Relaxed structures from a DFT study of the In vacancy at the perfect screw dislocation in InP (F-43m)

They can include metastable forms and reference structures, such as a clean host or a free molecule. Learned potentials proposed many of the starting structures, and made any amorphous part.

The defect in the perfect supercell (In287P288, charge -3), relaxed in r2SCAN:
575
Lattice="21.7031 -20.4618 0 21.7031 20.4618 0 0 0 16.707" pbc="T T T"
P 21.707 -17.9 0.002
In 24.119 -17.046 -0.001
P 16.886 -14.495 0.002
In 19.299 -13.641 -0.001
P 12.057 -11.084 0.006
In 14.471 -10.232 0.002
P 14.471 -7.674 0.001
In 9.632 -6.825 0.005
P 9.637 -4.267 0.003
P 38.557 -4.284 0.022
In 4.799 -3.418 0.008
In 12.05 -3.414 -0.001
P 4.809 -0.86 0.003
P 40.986 -0.85 0.01
In 7.221 -0.006 0
In 36.172 -0.013 -0.001
In 43.395 0.001 0.006
P 36.172 2.549 -0.001
P 21.697 2.56 0.002
In 24.108 3.413 0.001
In 31.353 3.404 -0.001
In 38.584 3.406 0.002
P 16.862 5.972 0.002
P 24.104 5.97 0.012
P 31.349 5.964 0.005
In 19.265 6.835 0.012
In 26.516 6.82 0.009
In 33.76 6.82 0.004
P 19.251 9.386 0.029
P 26.513 9.378 0.017
In 21.655 10.225 0.026
In 28.925 10.228 0.011
P 21.647 12.784 0.028
P 28.92 12.787 0.011
In 24.06 13.634 0.015
P 24.09 16.193 0.013
In 19.246 17.048 0.016
In 16.361 13.617 0.346
In 35.505 -6.856 1.808
P 32.9 -7.647 1.97
In 27.826 -6.827 2.037
P 15.618 9.409 2.003
In 10.937 10.255 2.013
In 20.505 -17.043 2.09
P 20.512 -14.485 2.088
P 27.753 -14.482 2.081
In 15.678 -13.642 2.09
In 22.926 -13.634 2.083
P 15.68 -11.083 2.09
P 22.936 -11.075 2.079
P 30.206 -11.059 2.068
In 18.095 -10.23 2.085
In 25.354 -10.223 2.072
P 10.843 -7.674 2.095
P 18.099 -7.672 2.084
P 25.392 -7.665 2.061
In 13.259 -6.823 2.09
In 20.515 -6.821 2.078
P 6.014 -4.267 2.095
P 13.259 -4.266 2.087
P 20.503 -4.262 2.08
P 27.758 -4.267 2.06
P 34.995 -4.288 2.068
In 8.427 -3.414 2.091
In 15.672 -3.412 2.084
In 22.916 -3.409 2.075
In 30.172 -3.418 2.058
In 37.369 -3.37 2.078
P 1.198 -0.854 2.094
P 8.433 -0.856 2.087
P 15.672 -0.856 2.083
P 22.91 -0.851 2.082
P 30.157 -0.859 2.068
P 37.384 -0.817 2.1
In 3.609 0.001 2.092
In 10.846 0 2.084
In 18.083 0.003 2.083
In 25.322 0.002 2.079
In 32.581 -0.036 2.054
In 39.795 0.013 2.099
P 32.564 2.533 2.076
P 3.621 2.561 2.088
P 10.85 2.555 2.079
P 18.079 2.558 2.086
P 25.317 2.56 2.089
P 39.797 2.572 2.094
In 6.034 3.42 2.084
In 13.262 3.421 2.08
In 20.487 3.418 2.091
In 27.729 3.411 2.087
In 34.968 3.406 2.088
P 13.267 5.969 2.071
P 20.481 5.973 2.1
P 27.726 5.969 2.097
P 34.968 5.966 2.091
In 8.467 6.841 2.072
In 22.89 6.824 2.101
In 30.139 6.819 2.094
In 15.667 6.88 2.084
P 22.887 9.381 2.109
P 30.136 9.378 2.099
In 18.019 10.209 2.133
In 25.297 10.231 2.104
In 32.549 10.23 2.094
P 18.047 12.766 2.143
P 25.289 12.789 2.103
In 20.437 13.631 2.115
In 27.704 13.636 2.099
P 20.473 16.195 2.099
In 22.881 17.046 2.101
In 31.534 -6.839 4.027
In 28.982 -10.219 4.143
P 29.067 -7.661 4.112
In 24.158 -6.822 4.146
P 31.383 -4.277 4.135
In 26.544 -3.414 4.146
In 33.788 -3.414 4.128
P 12.087 9.385 4.143
In 14.523 10.21 4.146
P 21.708 -17.901 4.179
In 24.12 -17.047 4.176
P 16.888 -14.486 4.18
P 24.13 -14.487 4.172
In 19.302 -13.636 4.176
In 26.544 -13.632 4.166
P 12.056 -11.083 4.183
P 19.307 -11.078 4.173
P 26.562 -11.072 4.16
In 14.47 -10.231 4.178
In 21.723 -10.227 4.166
P 14.47 -7.673 4.178
P 21.737 -7.67 4.161
In 9.63 -6.824 4.183
In 16.887 -6.822 4.173
P 9.636 -4.266 4.18
P 16.881 -4.265 4.172
P 24.13 -4.263 4.158
P 38.574 -4.277 4.17
In 4.807 -3.413 4.184
In 12.05 -3.413 4.176
In 19.294 -3.409 4.168
P 4.817 -0.854 4.18
P 12.052 -0.856 4.173
P 19.29 -0.852 4.172
P 26.534 -0.854 4.162
P 33.77 -0.85 4.166
P 40.994 -0.853 4.186
In -0.003 0 4.183
In 7.229 0 4.176
In 14.465 0 4.172
In 21.701 0.004 4.171
In 28.948 -0.004 4.156
In 36.175 0.013 4.185
P 7.236 2.558 4.172
P 14.466 2.555 4.169
P 21.696 2.561 4.18
P 28.94 2.556 4.171
P 36.175 2.571 4.183
In 9.649 3.415 4.167
In 16.876 3.418 4.177
In 24.107 3.415 4.179
In 31.356 3.4 4.164
In 38.588 3.418 4.182
P 9.657 5.97 4.164
P 16.869 5.968 4.174
P 24.103 5.973 4.19
P 31.349 5.962 4.178
In 12.071 6.834 4.154
In 19.276 6.82 4.197
In 26.514 6.824 4.186
In 33.76 6.82 4.179
P 19.278 9.373 4.209
P 26.51 9.382 4.194
In 21.679 10.234 4.201
In 28.923 10.23 4.188
P 14.507 12.766 4.178
P 21.674 12.793 4.207
P 28.917 12.788 4.19
In 24.085 13.637 4.199
P 24.099 16.198 4.187
In 19.27 17.044 4.188
In 16.905 13.607 4.256
P 30.163 -11.083 6.242
In 25.346 -10.227 6.244
P 25.374 -7.669 6.23
P 32.587 -7.68 6.208
In 27.802 -6.826 6.192
In 34.996 -6.832 6.241
P 27.75 -4.267 6.233
P 34.975 -4.268 6.234
In 22.919 -3.411 6.247
In 30.165 -3.424 6.217
P 30.152 -0.861 6.243
In 32.559 0.005 6.246
In 8.452 6.823 6.249
In 10.88 10.223 6.222
In 20.501 -17.049 6.267
P 20.507 -14.49 6.264
P 27.741 -14.493 6.257
In 15.679 -13.637 6.268
In 22.921 -13.637 6.26
P 15.682 -11.079 6.267
P 22.93 -11.079 6.255
In 18.097 -10.229 6.262
P 10.841 -7.673 6.273
P 18.104 -7.672 6.259
In 13.257 -6.823 6.267
In 20.523 -6.823 6.252
P 6.014 -4.265 6.274
P 13.259 -4.265 6.265
P 20.506 -4.265 6.253
In 8.428 -3.413 6.269
In 15.673 -3.412 6.261
In 37.385 -3.418 6.254
P 1.202 -0.852 6.272
P 8.434 -0.854 6.265
P 15.672 -0.855 6.26
P 22.912 -0.852 6.257
P 37.38 -0.854 6.268
In 3.613 0 6.269
In 10.847 0 6.261
In 18.084 0.004 6.263
In 25.325 0 6.251
In 39.789 0.001 6.27
P 3.619 2.558 6.265
P 10.851 2.557 6.258
P 18.079 2.561 6.27
P 25.319 2.559 6.264
P 32.556 2.563 6.262
P 39.793 2.561 6.269
In 6.032 3.412 6.261
In 13.263 3.414 6.256
In 20.49 3.414 6.273
In 27.731 3.412 6.26
In 34.967 3.417 6.269
P 13.265 5.969 6.251
P 20.486 5.97 6.288
P 27.726 5.97 6.272
P 34.968 5.975 6.27
In 15.681 6.821 6.269
In 22.895 6.827 6.282
In 30.14 6.817 6.268
P 15.673 9.375 6.283
P 22.889 9.385 6.295
P 30.135 9.377 6.276
In 18.081 10.225 6.302
In 25.3 10.233 6.286
In 32.548 10.23 6.271
P 25.29 12.792 6.296
In 20.493 13.639 6.315
In 27.706 13.638 6.283
P 20.487 16.199 6.279
In 22.895 17.05 6.277
P 18.094 12.783 6.36
P 24.121 -14.494 8.35
In 26.535 -13.642 8.344
P 26.54 -11.084 8.338
In 21.722 -10.23 8.345
In 28.955 -10.236 8.325
P 21.738 -7.672 8.339
P 28.951 -7.677 8.314
In 16.89 -6.824 8.349
In 24.16 -6.825 8.327
In 31.356 -6.822 8.273
P 16.884 -4.266 8.348
P 24.125 -4.266 8.335
P 31.355 -4.264 8.317
In 19.298 -3.415 8.344
In 26.538 -3.417 8.322
In 33.764 -3.406 8.303
P 19.295 -0.858 8.346
P 26.531 -0.857 8.338
P 33.761 -0.849 8.337
In 14.466 0.001 8.349
In 21.705 0.001 8.348
In 28.943 -0.002 8.329
P 14.466 2.558 8.348
P 28.938 2.557 8.347
In 9.647 3.41 8.347
P 9.649 5.966 8.341
In 12.064 6.818 8.34
P 12.06 9.375 8.33
P 21.704 -17.904 8.356
In 24.116 -17.052 8.354
P 16.886 -14.491 8.356
In 19.3 -13.64 8.353
P 12.057 -11.081 8.36
P 19.306 -11.081 8.35
In 14.471 -10.231 8.356
P 14.473 -7.673 8.354
In 9.627 -6.824 8.363
P 9.635 -4.265 8.358
P 38.576 -4.263 8.36
In 4.805 -3.414 8.364
In 12.05 -3.412 8.353
P 4.815 -0.855 8.359
P 12.053 -0.854 8.351
P 40.99 -0.853 8.361
In 7.227 -0.002 8.354
In 36.174 -0.001 8.352
P 7.233 2.556 8.351
P 21.701 2.559 8.359
P 36.174 2.559 8.356
In 16.875 3.423 8.36
In 24.111 3.414 8.355
In 31.35 3.408 8.353
In 38.586 3.412 8.357
P 16.867 5.982 8.376
P 24.105 5.973 8.37
P 31.348 5.968 8.359
In 19.28 6.827 8.38
In 26.517 6.823 8.364
In 33.76 6.822 8.36
P 19.272 9.385 8.405
P 26.51 9.382 8.376
In 14.47 10.234 8.364
In 21.682 10.235 8.389
In 28.924 10.23 8.366
P 14.459 12.795 8.384
P 21.663 12.793 8.428
P 28.913 12.789 8.375
In 16.869 13.639 8.431
In 24.079 13.637 8.395
P 24.096 16.197 8.37
In 19.283 17.048 8.368
In 21.698 20.46 8.361
In 20.498 -17.053 10.445
P 20.504 -14.494 10.442
P 27.735 -14.496 10.434
In 15.679 -13.642 10.445
In 22.918 -13.641 10.439
P 15.682 -11.083 10.444
P 22.925 -11.082 10.435
P 30.147 -11.088 10.42
In 18.097 -10.232 10.44
In 25.341 -10.232 10.431
P 10.845 -7.674 10.448
P 18.104 -7.674 10.436
P 25.355 -7.673 10.429
P 32.539 -7.683 10.37
In 13.261 -6.824 10.442
In 20.523 -6.825 10.431
In 27.773 -6.823 10.421
In 34.921 -6.796 10.443
P 13.26 -4.266 10.44
P 20.507 -4.266 10.432
P 27.734 -4.265 10.417
P 34.959 -4.247 10.399
In 8.425 -3.414 10.447
In 15.674 -3.414 10.436
In 22.92 -3.414 10.428
In 30.138 -3.404 10.395
In 37.374 -3.411 10.443
P 8.432 -0.856 10.444
P 15.674 -0.858 10.435
P 22.913 -0.856 10.435
P 37.373 -0.852 10.445
P 30.144 -0.848 10.422
In 3.605 -0.006 10.447
In 10.846 0 10.44
In 18.087 -0.004 10.434
In 25.325 -0.003 10.43
In 32.561 -0.012 10.434
In 39.785 -0.003 10.449
P 3.614 2.554 10.443
P 10.85 2.557 10.438
P 18.086 2.551 10.438
P 25.319 2.556 10.441
P 32.557 2.55 10.441
P 39.789 2.557 10.446
In 6.027 3.408 10.439
In 13.264 3.413 10.437
In 20.492 3.418 10.449
In 27.731 3.408 10.439
In 34.967 3.407 10.445
P 13.261 5.97 10.434
P 27.728 5.967 10.45
P 34.969 5.967 10.446
In 8.446 6.816 10.43
In 30.14 6.819 10.448
In 10.857 10.219 10.415
In 32.55 10.23 10.448
P 6.011 -4.267 10.454
P 1.193 -0.858 10.452
P 20.486 5.977 10.469
In 22.895 6.828 10.461
In 15.663 6.855 10.467
P 15.636 9.428 10.492
P 22.885 9.387 10.482
P 30.137 9.378 10.453
In 18.059 10.239 10.497
In 25.296 10.233 10.467
P 25.273 12.791 10.493
In 20.421 13.632 10.52
In 27.694 13.636 10.467
P 20.47 16.193 10.466
In 22.882 17.043 10.458
P 17.988 12.798 10.577
P 21.7 -17.909 12.534
In 24.112 -17.054 12.532
P 16.885 -14.497 12.534
P 24.123 -14.494 12.528
In 19.298 -13.643 12.532
In 26.537 -13.639 12.525
P 12.058 -11.084 12.536
P 19.304 -11.084 12.529
P 26.549 -11.079 12.52
In 14.472 -10.232 12.532
In 21.72 -10.232 12.526
In 28.966 -10.229 12.518
P 14.473 -7.674 12.53
P 21.73 -7.673 12.524
P 28.997 -7.668 12.516
In 9.632 -6.824 12.537
In 16.89 -6.823 12.525
In 24.148 -6.824 12.522
In 31.408 -6.794 12.468
P 9.636 -4.267 12.534
P 16.883 -4.266 12.524
P 24.125 -4.265 12.519
P 38.552 -4.273 12.541
P 31.333 -4.247 12.488
In 4.798 -3.42 12.542
In 12.05 -3.414 12.529
In 19.297 -3.413 12.521
In 26.537 -3.413 12.512
In 33.75 -3.437 12.489
P 4.81 -0.86 12.536
P 12.052 -0.858 12.527
P 19.292 -0.856 12.524
P 26.53 -0.854 12.52
P 33.764 -0.875 12.527
P 40.977 -0.861 12.541
In 7.223 -0.004 12.532
In 14.466 -0.004 12.523
In 21.704 0 12.524
In 28.941 -0.002 12.517
In 36.17 -0.011 12.537
In 43.39 -0.008 12.541
P 7.231 2.554 12.528
P 14.467 2.55 12.523
P 21.7 2.557 12.534
P 28.938 2.556 12.528
P 36.171 2.55 12.534
In 9.643 3.41 12.527
In 16.878 3.411 12.523
In 24.111 3.411 12.531
In 31.351 3.405 12.53
In 38.583 3.405 12.537
P 9.646 5.968 12.521
P 16.871 5.961 12.533
P 24.107 5.968 12.544
P 31.349 5.965 12.536
In 12.061 6.815 12.528
In 26.518 6.82 12.54
In 33.761 6.819 12.535
P 12.05 9.375 12.505
P 26.513 9.378 12.55
In 28.925 10.227 12.543
P 28.921 12.786 12.545
P 24.086 16.192 12.548
In 19.268 6.841 12.557
P 19.25 9.402 12.596
In 14.449 10.242 12.629
In 21.659 10.24 12.57
P 21.592 12.799 12.635
In 24.026 13.633 12.581
In 19.262 17.041 12.555
P 14.255 12.887 12.688
In 16.774 13.636 12.708
P 32.814 -7.573 14.502
P 34.912 -4.532 14.518
In 20.487 -17.064 14.623
P 20.503 -14.501 14.619
P 27.755 -14.478 14.61
In 15.678 -13.642 14.622
In 22.917 -13.643 14.617
P 15.681 -11.083 14.62
P 22.93 -11.082 14.613
P 30.207 -11.037 14.598
In 18.095 -10.231 14.617
In 25.346 -10.229 14.611
P 10.846 -7.675 14.624
P 18.099 -7.673 14.615
P 25.371 -7.67 14.609
P 34.965 -6.856 14.597
In 13.261 -6.824 14.619
In 20.516 -6.823 14.611
In 27.795 -6.823 14.611
P 6.012 -4.269 14.628
P 13.26 -4.266 14.617
P 20.504 -4.265 14.611
P 27.744 -4.264 14.6
In 37.331 -3.503 14.646
In 8.425 -3.416 14.622
In 15.674 -3.413 14.613
In 22.917 -3.411 14.608
In 30.154 -3.412 14.598
P 1.19 -0.864 14.627
P 8.43 -0.859 14.619
P 15.672 -0.857 14.613
P 22.91 -0.853 14.612
P 30.148 -0.854 14.605
P 37.337 -0.919 14.62
In 3.602 -0.005 14.623
In 10.843 -0.005 14.615
In 18.084 0.002 14.612
In 25.322 0 14.61
In 32.564 -0.012 14.613
In 39.752 -0.036 14.63
P 10.846 2.549 14.613
P 32.558 2.549 14.617
P 39.777 2.533 14.623
P 3.619 2.558 14.618
P 18.079 2.557 14.617
P 25.318 2.558 14.62
In 6.032 3.421 14.616
In 13.259 3.407 14.61
In 20.488 3.416 14.621
In 27.73 3.409 14.618
In 34.968 3.408 14.621
P 13.259 5.954 14.61
P 20.484 5.971 14.635
P 27.727 5.968 14.627
P 34.968 5.968 14.623
In 15.661 6.845 14.617
In 22.893 6.824 14.632
In 30.14 6.817 14.625
In 8.469 6.852 14.613
P 22.886 9.38 14.646
P 30.138 9.376 14.629
In 10.95 10.245 14.637
In 25.296 10.227 14.638
In 32.55 10.229 14.624
P 25.287 12.785 14.641
In 27.702 13.635 14.631
P 20.454 16.183 14.644
In 22.869 17.033 14.635
P 15.606 9.377 14.702
In 17.982 10.257 14.673
In 20.286 13.622 14.728
P 17.816 12.818 14.887
P 24.133 -14.486 16.703
In 26.548 -13.63 16.699
P 19.305 -11.082 16.704
P 26.569 -11.07 16.693
In 21.72 -10.229 16.701
In 28.991 -10.221 16.692
P 21.731 -7.671 16.699
P 29.088 -7.662 16.66
In 16.886 -6.822 16.703
In 24.151 -6.822 16.694
In 31.546 -6.826 16.68
P 16.882 -4.265 16.702
P 24.127 -4.262 16.695
P 31.373 -4.273 16.671
In 33.808 -3.505 16.673
In 19.294 -3.41 16.699
In 26.539 -3.41 16.69
P 12.052 -0.857 16.703
P 19.29 -0.854 16.701
P 26.53 -0.852 16.697
P 33.782 -0.921 16.666
In 14.465 0 16.702
In 21.701 0.003 16.701
In 28.943 -0.002 16.695
P 7.226 2.55 16.703
P 14.464 2.553 16.7
P 28.938 2.557 16.705
In 9.637 3.407 16.7
In 16.873 3.423 16.705
P 9.646 5.958 16.695
In 12.058 6.839 16.691
P 12.15 9.369 16.681
In 14.428 10.752 16.66
